Relaxed surfaces of Tm3O4F (C2/m)

Miller indices refer to the conventional cell with roughly a = 19.4 Å, b = 3.5 Å, c = 17.9 Å, beta = 94.8°. A slab's termination, or an adsorbate's site, needn't be the most stable one. Unless it was free, the lattice is the bulk crystal's, which may come from another functional.

A (001) slab (6 F, 24 O and 18 Tm atoms), relaxed in r2SCAN:
48
Lattice="3.5067 0 0 -1.7534 9.8087 0 0 0 31.787" pbc="T T F"
F 0 2.466 7.58
F 1.753 6.344 7.716
F 0 9.332 7.663
Tm 1.753 1.793 8.757
Tm 0 5.228 8.8
Tm 1.753 8.392 8.799
O 1.753 4.003 9.138
O 0 0.575 9.475
O 0 7.371 9.57
O 1.753 1.954 10.922
O 0 5.119 10.904
Tm 1.753 4.026 11.548
Tm 0 0.873 11.661
O 1.753 8.445 11.756
Tm 0 7.13 11.863
O 1.753 5.768 12.933
O 0 3.063 13.028
O 1.753 0.373 13.208
O 0 7.561 14.22
Tm 1.753 8.901 14.296
Tm 0 5.287 14.425
Tm 1.753 2.166 14.467
O 1.753 4.162 15.214
O 0 1.195 15.322
O 1.753 8.614 16.465
O 0 5.646 16.573
Tm 0 7.643 17.32
Tm 1.753 4.522 17.362
Tm 0 0.908 17.491
O 1.753 2.247 17.567
O 0 9.436 18.579
O 1.753 6.745 18.759
O 0 4.04 18.854
Tm 1.753 2.679 19.924
O 0 1.364 20.031
Tm 1.753 8.936 20.126
Tm 0 5.783 20.239
O 1.753 4.69 20.883
O 0 7.855 20.865
O 1.753 2.438 22.217
O 1.753 9.234 22.312
O 0 5.805 22.649
Tm 0 1.416 22.988
Tm 1.753 4.581 22.987
Tm 0 8.016 23.03
F 1.753 0.477 24.124
F 0 3.465 24.071
F 1.753 7.343 24.207
